Relaxed point defects in ZnAl2S4 (Pmm2)

Each is one defect in a periodic cell, named by the atoms that it adds and removes. Nearby atoms may have rearranged, and its site needn't be the most stable one. Unless it was free, the lattice is the bulk crystal's, which may come from another functional.

P in place of one S atom (Al16PS31Zn8, charge +1), relaxed in r2SCAN:
56
Lattice="0 0 10.8459 -7.3535 7.3588 5.423 -7.3535 -7.3588 5.423" pbc="T T T"
S -1.136 0 1.869
S -3.667 -1.86 4.175
S -3.667 1.862 4.175
Zn -7.366 0.001 5.457
Zn -3.697 0.001 5.501
S -9.152 -3.74 6.944
S -5.547 -3.694 6.939
S -9.15 3.742 6.944
S -5.545 3.694 6.939
S -9.2 0.001 6.958
S -5.535 0 6.965
S -1.862 0 6.976
Al -9.176 -1.984 8.237
Al -9.176 1.986 8.237
Al -5.534 -1.97 8.253
Al -5.534 1.97 8.253
Al -9.075 -5.32 8.449
Al -5.649 -5.319 8.405
Al -9.075 5.321 8.449
Al -5.649 5.319 8.405
S -11.041 -1.958 9.583
S -3.676 -1.953 9.606
S -7.364 -1.875 9.606
S -7.363 1.876 9.606
S -11.04 1.96 9.583
S -3.675 1.954 9.606
S -7.36 -5.297 9.914
S -7.36 5.298 9.915
Zn -10.794 0.001 10.615
Zn -3.966 0 10.623
Zn -7.383 0 10.925
S -9.236 -3.66 12.311
S -5.461 -3.636 12.28
S -5.462 3.636 12.28
S -9.236 3.66 12.311
S -9.275 0.001 12.366
S -5.481 0 12.365
P -13.625 0 12.685
Al -9.205 -5.38 13.643
Al -5.509 -5.35 13.614
Al -9.205 5.381 13.643
Al -5.51 5.35 13.615
Al -9.239 -1.974 13.685
Al -5.495 -1.968 13.676
Al -9.239 1.975 13.685
Al -5.495 1.968 13.675
S -7.344 -5.375 14.953
S -11.062 -1.882 15.027
S -7.364 -1.876 14.981
S -11.062 1.883 15.026
S -7.363 1.877 14.98
S -7.345 5.376 14.953
Zn -14.701 0.001 16.345
Zn -11.035 0.001 16.317
S -12.848 0 17.823
Zn -14.394 0 21.359

P in place of one S atom (Al16PS31Zn8, atomic moments summing to 0.6 μB), relaxed in r2SCAN:
56
Lattice="0 0 10.8459 -7.3535 7.3588 5.423 -7.3535 -7.3588 5.423" pbc="T T T"
S -1.848 -0.003 1.542
S -3.677 -1.909 4.162
S -3.677 1.906 4.165
Zn -7.359 0.001 5.444
Zn -3.675 -0.002 5.441
S -9.03 -3.693 6.906
S -5.522 -3.656 6.944
S -9.181 0.001 6.937
S -5.516 0.006 6.944
S -1.857 0.002 6.939
S -5.509 3.648 6.934
S -9.086 3.691 6.9
Al -9.183 1.959 8.248
Al -5.519 -5.471 8.27
Al -9.162 -5.418 8.28
Al -9.176 -1.952 8.253
Al -5.52 -1.917 8.302
Al -5.516 1.934 8.294
Al -9.165 5.407 8.274
Al -5.517 5.445 8.258
S -11.015 -1.893 9.554
S -7.36 -1.884 9.621
S -3.682 -1.886 9.622
S -11.018 1.887 9.554
S -7.359 1.884 9.61
S -3.677 1.883 9.617
S -7.361 5.425 9.645
S -7.362 -5.437 9.654
Zn -14.642 -0.005 10.919
Zn -11.096 -0.003 10.914
Zn -7.364 0.003 10.922
Zn -3.673 0 10.925
Zn -7.353 7.35 10.88
S -9.305 -3.669 12.324
S -5.525 -3.674 12.31
S -9.365 3.668 12.333
S -5.52 3.672 12.311
P -12.866 -0.009 12.355
S -9.186 -0.004 12.388
S -5.519 -0.001 12.388
Al -9.208 -5.401 13.676
Al -5.52 -5.393 13.669
Al -9.225 -1.952 13.699
Al -5.519 -1.972 13.675
Al -9.232 1.941 13.704
Al -5.518 1.969 13.676
Al -9.216 5.407 13.681
Al -5.518 5.391 13.669
S -7.373 -5.475 14.981
S -7.36 -1.904 15.01
S -7.36 1.905 15.008
S -7.374 5.467 14.977
S -11.029 -1.927 15.071
S -11.032 1.921 15.079
Zn -11.049 -0.006 16.31
S -12.88 -0.002 17.796

P in place of one S atom (Al16PS31Zn8, charge +2, atomic moments summing to 0.6 μB), loosely relaxed in r2SCAN:
56
Lattice="0 0 10.8459 -7.3535 7.3588 5.423 -7.3535 -7.3588 5.423" pbc="T T T"
S -1.812 -0.026 1.558
S -3.668 -1.957 4.129
S -3.646 1.891 4.168
Zn -3.661 -0.054 5.391
S -5.488 -0.006 6.937
S -1.865 -0.038 6.93
S -8.926 3.698 6.868
S -8.844 -3.685 6.962
S -5.841 -3.651 6.965
S -9.143 0.026 6.957
S -4.71 3.657 7.067
Al -9.133 1.996 8.23
Al -9.124 -5.471 8.315
Al -5.549 -5.475 8.306
Al -9.142 -1.894 8.297
Al -5.553 -1.912 8.338
Al -9.119 5.379 8.266
Al -5.401 1.804 8.377
Al -1.917 1.774 8.356
S -10.998 1.938 9.514
S -10.988 -1.871 9.57
S -3.69 -1.94 9.607
S -7.281 1.952 9.591
S -7.295 5.376 9.646
S -7.363 -5.473 9.719
S -7.361 -1.844 9.689
S -3.652 1.806 9.767
Zn -14.638 -0.026 10.911
Zn -11.081 0.064 10.872
Zn -7.319 0.076 10.935
Zn -7.315 7.294 10.908
Zn -3.669 -0.136 11.006
S -5.711 -3.674 12.304
P -12.84 0.017 12.337
S -9.383 3.662 12.3
S -5.373 3.675 12.315
S -9.186 0.033 12.372
S -5.514 -0.005 12.423
S -9.924 -3.685 12.468
Al -5.531 -5.385 13.666
Al -5.537 -1.979 13.672
Al -9.225 1.986 13.704
Al -5.493 1.974 13.68
Al -9.205 5.354 13.678
Al -5.492 5.389 13.678
Al -12.778 -1.761 13.792
Al -9.292 -1.775 13.793
S -7.404 -5.455 14.984
S -7.4 -1.917 15.006
S -7.34 1.932 15.005
S -7.356 5.449 14.975
S -11.042 1.977 15.068
S -11.011 -1.846 15.211
Zn -7.361 0.026 16.271
Zn -11.032 0.127 16.393
S -12.868 0.005 17.831
